Relaxed structures from a DFT study of WO2(C2H4)Cl adsorbed on W(110)

They can include metastable forms and reference structures, such as a clean host or a free molecule. Learned potentials proposed many of the starting structures, and made any amorphous part.

A slab (C2ClH4O2W65), relaxed in rev-vdW-DF2 with the first 32 atoms held:
74
Lattice="10.9878 0 0 -3.6626 10.3594 0 0 0 25" pbc="T T F"
W 0 0 6
W 2.747 0 6
W 5.494 0 6
W 8.241 0 6
W -0.916 2.59 6
W 1.831 2.59 6
W 4.578 2.59 6
W 7.325 2.59 6
W -1.831 5.18 6
W 0.916 5.18 6
W 3.663 5.18 6
W 6.41 5.18 6
W -2.747 7.769 6
W 0 7.769 6
W 2.747 7.769 6
W 5.494 7.769 6
W 0.916 1.295 8.243
W 3.663 1.295 8.243
W 6.41 1.295 8.243
W 9.156 1.295 8.243
W 0 3.885 8.243
W 2.747 3.885 8.243
W 5.494 3.885 8.243
W 8.241 3.885 8.243
W -0.916 6.475 8.243
W 1.831 6.475 8.243
W 4.578 6.475 8.243
W 7.325 6.475 8.243
W -1.831 9.064 8.243
W 0.916 9.064 8.243
W 3.663 9.064 8.243
W 6.41 9.064 8.243
W 8.251 0 10.496
W 10.966 0.019 10.506
W -0.898 2.619 10.458
W 1.849 2.587 10.482
W 4.602 2.579 10.487
W 7.351 2.574 10.502
W 0.901 5.174 10.476
W 3.662 5.172 10.484
W 6.412 5.179 10.479
W 9.146 5.198 10.483
W 2.727 7.742 10.461
W -0.015 7.771 10.492
W 5.471 7.777 10.502
W 8.212 7.789 10.5
W 1.848 10.345 10.503
W -0.918 10.358 10.486
W 0.958 1.314 12.633
W 3.672 1.293 12.648
W 0.026 3.922 12.603
W 2.772 3.864 12.633
W 5.499 3.889 12.639
W 8.241 3.949 12.634
W 4.603 6.429 12.645
W 1.808 6.473 12.647
W 0.84 9.086 12.645
W -0.92 6.503 12.66
W 7.319 6.48 12.656
W -1.855 9.074 12.663
W 6.431 1.276 12.759
W 9.222 1.402 12.761
W 3.573 8.994 12.751
W 6.394 9.047 12.864
C 3.247 7.211 14.361
H 2.317 6.58 14.634
O 9.298 1.612 14.737
H 4.099 6.652 14.843
W 4.729 10.323 14.769
C 3.067 8.596 14.916
O 6.158 9.14 14.883
Cl 6.346 1.308 15.299
H 2.052 8.813 15.277
H 3.73 8.748 15.823

A slab (C2ClH4O2W65), relaxed in rev-vdW-DF2 with the first 32 atoms held:
74
Lattice="10.9878 0 0 -3.6626 10.3594 0 0 0 25" pbc="T T F"
W 0 0 6
W 2.747 0 6
W 5.494 0 6
W 8.241 0 6
W -0.916 2.59 6
W 1.831 2.59 6
W 4.578 2.59 6
W 7.325 2.59 6
W -1.831 5.18 6
W 0.916 5.18 6
W 3.663 5.18 6
W 6.41 5.18 6
W -2.747 7.769 6
W 0 7.769 6
W 2.747 7.769 6
W 5.494 7.769 6
W 0.916 1.295 8.243
W 3.663 1.295 8.243
W 6.41 1.295 8.243
W 9.156 1.295 8.243
W 0 3.885 8.243
W 2.747 3.885 8.243
W 5.494 3.885 8.243
W 8.241 3.885 8.243
W -0.916 6.475 8.243
W 1.831 6.475 8.243
W 4.578 6.475 8.243
W 7.325 6.475 8.243
W -1.831 9.064 8.243
W 0.916 9.064 8.243
W 3.663 9.064 8.243
W 6.41 9.064 8.243
W 3.675 5.223 10.441
W 2.733 0.002 10.502
W 5.471 0.011 10.506
W 8.233 0.004 10.492
W -0.913 2.598 10.507
W 1.828 2.578 10.511
W 4.578 2.596 10.478
W 7.318 2.589 10.483
W -1.822 5.174 10.492
W 0.926 5.182 10.507
W 6.412 5.179 10.489
W 0.001 7.771 10.5
W 2.737 7.787 10.48
W 5.493 7.778 10.495
W 8.23 7.763 10.476
W 7.316 10.343 10.478
W 9.098 1.29 12.636
W 2.852 3.903 12.595
W -0.983 6.484 12.625
W 4.581 6.489 12.62
W 6.405 9.078 12.647
W 0.874 1.281 12.695
W 6.391 1.3 12.662
W 5.507 3.881 12.651
W 8.235 3.888 12.653
W 1.803 6.447 12.739
W 7.317 6.49 12.656
W 0.957 9 12.671
W -1.857 9.118 12.69
W 3.651 9.057 12.659
W 3.667 1.282 12.831
W -0.077 3.907 12.815
O 1.549 4.792 14.037
O 0.264 2.55 14.365
C -0.323 9.916 14.376
W 2.175 2.77 14.701
H -1.311 9.416 14.69
H 0.502 9.229 14.758
C 3.467 0.91 15.027
H 4.344 1.025 15.676
H 2.536 1.073 15.694
Cl 3.277 3.631 16.545

A slab (C2ClH4O2W65), relaxed in rev-vdW-DF2 with the first 32 atoms held:
74
Lattice="10.9878 0 0 -3.6626 10.3594 0 0 0 25" pbc="T T F"
W 0 0 6
W 2.747 0 6
W 5.494 0 6
W 8.241 0 6
W -0.916 2.59 6
W 1.831 2.59 6
W 4.578 2.59 6
W 7.325 2.59 6
W -1.831 5.18 6
W 0.916 5.18 6
W 3.663 5.18 6
W 6.41 5.18 6
W -2.747 7.769 6
W 0 7.769 6
W 2.747 7.769 6
W 5.494 7.769 6
W 0.916 1.295 8.243
W 3.663 1.295 8.243
W 6.41 1.295 8.243
W 9.156 1.295 8.243
W 0 3.885 8.243
W 2.747 3.885 8.243
W 5.494 3.885 8.243
W 8.241 3.885 8.243
W -0.916 6.475 8.243
W 1.831 6.475 8.243
W 4.578 6.475 8.243
W 7.325 6.475 8.243
W -1.831 9.064 8.243
W 0.916 9.064 8.243
W 3.663 9.064 8.243
W 6.41 9.064 8.243
W 2.733 0.013 10.503
W 5.483 0.002 10.486
W -0.9 2.574 10.504
W 1.819 2.593 10.504
W 4.573 2.592 10.497
W 7.326 2.594 10.481
W -1.807 5.167 10.494
W 0.926 5.174 10.507
W 3.684 5.204 10.464
W 6.415 5.186 10.494
W -0.007 7.776 10.469
W 2.748 7.775 10.493
W 5.497 7.768 10.472
W 8.237 7.762 10.486
W 7.324 10.345 10.478
W 4.573 10.353 10.493
W 9.108 1.309 12.633
W 5.572 3.826 12.648
W 7.313 6.449 12.64
W -0.913 6.49 12.648
W 1.777 6.537 12.647
W 3.669 9.093 12.648
W 3.651 1.317 12.711
W 6.383 1.29 12.662
W 2.805 3.88 12.69
W 8.26 3.881 12.662
W 4.578 6.456 12.696
W -1.784 9.01 12.653
W 0.916 9.084 12.653
W 6.384 9.069 12.664
W 0.888 1.24 12.779
W -0.024 3.902 12.828
O 3.1 5.623 13.875
C -3.076 9.859 14.34
H -2.245 9.16 14.703
H 6.96 9.337 14.696
W 1.715 2.75 14.82
O 0.304 3.898 14.855
C 0.713 0.813 15.128
H -0.229 1.075 15.635
H 1.506 0.643 15.889
Cl 3.392 2.738 16.39

A slab (C2ClH4O2W65), relaxed in rev-vdW-DF2 with the first 32 atoms held:
74
Lattice="10.9878 0 0 -3.6626 10.3594 0 0 0 25" pbc="T T F"
W 0 0 6
W 2.747 0 6
W 5.494 0 6
W 8.241 0 6
W -0.916 2.59 6
W 1.831 2.59 6
W 4.578 2.59 6
W 7.325 2.59 6
W -1.831 5.18 6
W 0.916 5.18 6
W 3.663 5.18 6
W 6.41 5.18 6
W -2.747 7.769 6
W 0 7.769 6
W 2.747 7.769 6
W 5.494 7.769 6
W 0.916 1.295 8.243
W 3.663 1.295 8.243
W 6.41 1.295 8.243
W 9.156 1.295 8.243
W 0 3.885 8.243
W 2.747 3.885 8.243
W 5.494 3.885 8.243
W 8.241 3.885 8.243
W -0.916 6.475 8.243
W 1.831 6.475 8.243
W 4.578 6.475 8.243
W 7.325 6.475 8.243
W -1.831 9.064 8.243
W 0.916 9.064 8.243
W 3.663 9.064 8.243
W 6.41 9.064 8.243
W 7.306 10.333 10.447
W 5.479 0.011 10.508
W 8.229 0.013 10.487
W 1.842 2.588 10.486
W 4.573 2.59 10.516
W 7.321 2.591 10.498
W 10.06 2.597 10.495
W -1.821 5.178 10.495
W 0.918 5.179 10.496
W 3.677 5.194 10.478
W 6.413 5.192 10.477
W -2.734 7.759 10.487
W -0.002 7.772 10.5
W 2.746 7.777 10.491
W 5.49 7.774 10.494
W -0.915 10.349 10.497
W 0.869 1.25 12.516
W 8.218 3.944 12.628
W 4.554 6.455 12.649
W 6.389 9.043 12.606
W 6.481 1.288 12.674
W 9.159 1.331 12.733
W 2.691 3.896 12.718
W 5.448 3.893 12.688
W -0.912 6.481 12.663
W 1.813 6.467 12.663
W 7.328 6.485 12.651
W 0.984 9.047 12.659
W -1.809 9.085 12.716
W 3.679 9.071 12.668
W -0.033 3.898 12.769
W 3.73 1.308 12.903
O 2.015 0.385 14.033
O -0.235 2.19 14.071
C 5.297 2.283 14.411
W 1.814 2.41 14.649
H 5.516 3.39 14.672
H 6.187 1.716 14.822
C 4.022 1.848 15.075
H 4.122 0.969 15.727
H 3.616 2.726 15.671
Cl 1.274 3.799 16.407

A slab (C2ClH4O2W65), relaxed in rev-vdW-DF2 with the first 32 atoms held:
74
Lattice="10.9878 0 0 -3.6626 10.3594 0 0 0 25" pbc="T T F"
W 0 0 6
W 2.747 0 6
W 5.494 0 6
W 8.241 0 6
W -0.916 2.59 6
W 1.831 2.59 6
W 4.578 2.59 6
W 7.325 2.59 6
W -1.831 5.18 6
W 0.916 5.18 6
W 3.663 5.18 6
W 6.41 5.18 6
W -2.747 7.769 6
W 0 7.769 6
W 2.747 7.769 6
W 5.494 7.769 6
W 0.916 1.295 8.243
W 3.663 1.295 8.243
W 6.41 1.295 8.243
W 9.156 1.295 8.243
W 0 3.885 8.243
W 2.747 3.885 8.243
W 5.494 3.885 8.243
W 8.241 3.885 8.243
W -0.916 6.475 8.243
W 1.831 6.475 8.243
W 4.578 6.475 8.243
W 7.325 6.475 8.243
W -1.831 9.064 8.243
W 0.916 9.064 8.243
W 3.663 9.064 8.243
W 6.41 9.064 8.243
W 8.23 7.732 10.449
W 2.741 0.016 10.494
W 5.487 0.005 10.489
W 8.24 0.001 10.487
W -0.892 2.578 10.504
W 1.85 2.578 10.509
W 4.587 2.603 10.478
W 7.337 2.593 10.487
W -1.821 5.176 10.49
W 0.917 5.175 10.495
W 3.671 5.183 10.48
W 6.41 5.172 10.496
W -0.004 7.764 10.505
W 2.743 7.774 10.49
W 5.489 7.773 10.494
W 7.321 10.352 10.48
W 6.447 1.287 12.642
W 5.508 3.879 12.641
W 1.887 6.443 12.629
W 7.324 6.471 12.632
W -1.911 9.07 12.59
W 6.398 9.066 12.647
W 9.153 1.291 12.65
W 2.77 3.842 12.683
W -0.044 3.945 12.664
W 8.258 3.896 12.664
W -0.9 6.484 12.742
W 4.58 6.462 12.658
W 0.93 8.992 12.708
W 3.633 9.051 12.658
W 3.751 1.285 12.76
W 0.914 1.299 12.852
O -0.58 8.316 14.085
C 1.201 3.021 14.389
H 2.182 3.485 14.742
H 0.384 3.749 14.721
O 3.816 1.018 14.787
W -1.286 10.214 14.765
C 0.958 1.687 15.059
H -0.011 1.59 15.559
H 1.726 1.509 15.871
Cl -2.462 9.151 16.458
